Relaxed structures: P63/mmc La(0001) on P41212 SiO2(101)

7 cells of La(0001) on 2 of SiO2(101), with [1-540] along [1-1-1]; the film is strained by −0.1% and −1.6% in the plane and +1.2% along its normal. The learned potential PET-MAD placed the film on the substrate, for up to three pairs of terminations. DFT then relaxed up to 6 Å on each side of the interface, with the rest of the substrate held and the rest of the film rigid, and the same atoms of each slab alone.

The interface (La28O80Si40), relaxed in r2SCAN+rVV10:
148
Lattice="4.9536 8.4577 0 -4.9536 8.4577 0 0 0 43.2" pbc="T T F"
O -1.046 5.023 6.57
O -1.047 13.48 6.57
O -1.033 7.579 7.723
O 3.921 7.579 7.723
Si -0.746 5.911 7.785
Si -0.746 14.369 7.785
O 0.823 5.942 8.325
O 0.823 14.4 8.325
O -0.398 1.629 8.535
O -2.837 9.314 8.536
O 2.117 9.314 8.536
O -0.398 10.087 8.535
Si 1.109 2.041 8.643
Si 1.109 10.499 8.643
Si -1.317 8.712 8.771
Si 3.637 8.712 8.771
O 1.571 3.469 8.988
O 1.571 11.927 8.988
O -1.627 5.465 9.147
O -1.627 13.923 9.147
Si 1.78 5.123 9.279
Si 1.78 13.581 9.279
O -1.165 8.297 10.313
O 3.789 8.297 10.313
O 1.321 5.317 10.805
O 1.321 13.775 10.805
Si -0.966 8.776 11.851
Si 3.987 8.776 11.851
O -1.3 10.358 11.853
O 3.653 10.358 11.853
Si 0.964 4.868 12.293
O -4.385 8.535 12.283
O 0.569 8.535 12.283
Si 0.964 13.326 12.293
O -0.569 4.381 12.387
O -0.569 12.838 12.387
O 1.908 3.646 12.759
O 1.908 12.104 12.759
Si -1.513 3.158 12.853
O -1.908 7.95 12.863
O 3.046 7.95 12.863
Si -1.513 11.616 12.853
O 1.174 6.131 13.273
Si -3.441 7.708 13.297
Si 1.512 7.708 13.297
O 1.174 14.589 13.273
O -1.174 2.687 14.358
O -1.174 11.144 14.358
O -3.651 8.242 14.803
O 1.303 8.242 14.803
Si -0.964 3.22 15.864
O -1.302 4.797 15.889
Si -0.964 11.678 15.864
O -1.303 13.255 15.889
O 0.569 2.978 16.298
Si -3.989 7.77 16.308
Si 0.964 7.77 16.308
O 0.569 11.436 16.298
O -0.569 7.282 16.402
O -0.569 15.74 16.402
O -3.046 6.547 16.775
O 1.908 6.547 16.775
Si -1.513 6.06 16.868
Si 3.441 6.06 16.868
O -1.908 10.851 16.878
O 3.046 10.851 16.878
O -3.779 9.033 17.288
O 1.174 9.033 17.288
Si -3.441 10.61 17.312
Si 1.512 10.61 17.312
O -1.174 5.588 18.373
O -1.174 14.046 18.373
O 1.302 2.685 18.819
O 1.303 11.143 18.819
Si -0.964 6.121 19.879
O -1.302 7.698 19.904
O 3.651 7.698 19.904
Si -0.964 14.579 19.879
Si 0.964 2.213 20.323
O 0.569 5.88 20.313
Si 0.964 10.671 20.323
O 0.569 14.337 20.313
O -0.569 1.726 20.417
O -0.569 10.183 20.417
O -3.046 9.449 20.79
O 1.908 9.449 20.79
O -1.908 5.295 20.893
O 3.046 5.295 20.893
Si -1.513 8.961 20.883
Si 3.441 8.961 20.883
O 1.175 3.47 21.299
Si 1.514 5.043 21.33
O 1.176 11.932 21.302
Si 1.508 13.511 21.338
O -1.142 8.478 22.369
O 3.808 8.526 22.392
O 1.245 14.032 22.848
O 1.325 5.51 22.864
Si -0.643 8.992 23.8
Si 4.306 9.017 23.842
O -0.758 2.153 24.014
O -4.069 8.509 24.038
O 0.905 8.555 24.003
O -0.876 10.568 23.979
Si 1.22 4.988 24.389
Si 1.192 13.468 24.367
O 2.231 12.259 24.551
O 2.169 3.734 24.767
O -0.3 4.62 24.792
O -0.292 13.001 24.805
O -1.518 8.148 24.902
O 3.368 8.268 24.95
Si -1.26 3.275 25.153
Si -3.118 7.907 25.191
Si 1.802 7.915 25.182
Si -1.236 11.662 25.204
O -3.339 6.288 25.346
O 1.665 6.284 25.301
O 1.333 8.432 26.636
O -3.337 8.671 26.593
La 1.147 2.666 27.598
La -0.955 8.881 27.596
La -1.667 5.155 27.814
La 2.544 10.174 27.966
La 1.815 6.306 28.069
La -0.284 12.406 28.118
La 0.392 16.056 28.386
La -0.762 3.058 30.729
La -0.333 6.669 30.837
La -2.335 12.646 30.906
La 3.288 7.898 31.003
La -2.931 9.15 30.992
La 0.522 10.221 30.961
La 1.262 13.746 30.963
La 1.147 2.728 33.944
La -1.684 5.144 33.944
La 1.854 6.352 33.944
La -0.976 8.769 33.944
La 2.562 9.977 33.944
La -0.269 12.394 33.944
La 0.439 16.018 33.944
La -0.259 1.101 36.73
La 0.449 4.725 36.73
La -2.382 7.142 36.73
La 1.157 8.35 36.73
La -1.674 10.767 36.73
La 1.864 11.975 36.73
La -0.966 14.391 36.73

The strained slab of P63/mmc La(0001) alone (La28), relaxed in r2SCAN+rVV10:
28
Lattice="4.9536 8.4577 0 -4.9536 8.4577 0 0 0 22.4" pbc="T T F"
La 1.774 6.533 6.85
La -1.053 8.953 6.85
La 1.066 2.922 6.852
La -1.762 5.336 6.857
La 2.479 10.165 6.855
La -0.353 12.573 6.851
La 0.355 16.211 6.852
La -0.99 3.182 9.697
La 2.549 4.389 9.695
La -0.28 6.804 9.697
La 3.255 8.017 9.693
La -3.113 9.222 9.694
La 0.426 10.431 9.694
La 1.131 14.058 9.691
La 1.056 2.947 12.768
La -1.775 5.364 12.768
La 1.763 6.572 12.768
La -1.067 8.989 12.768
La 2.471 10.197 12.768
La -0.359 12.614 12.768
La 0.348 16.238 12.768
La -0.349 1.32 15.553
La 0.358 4.945 15.553
La -2.473 7.362 15.553
La 1.066 8.57 15.553
La -1.765 10.986 15.553
La 1.773 12.195 15.553
La -1.057 14.611 15.553
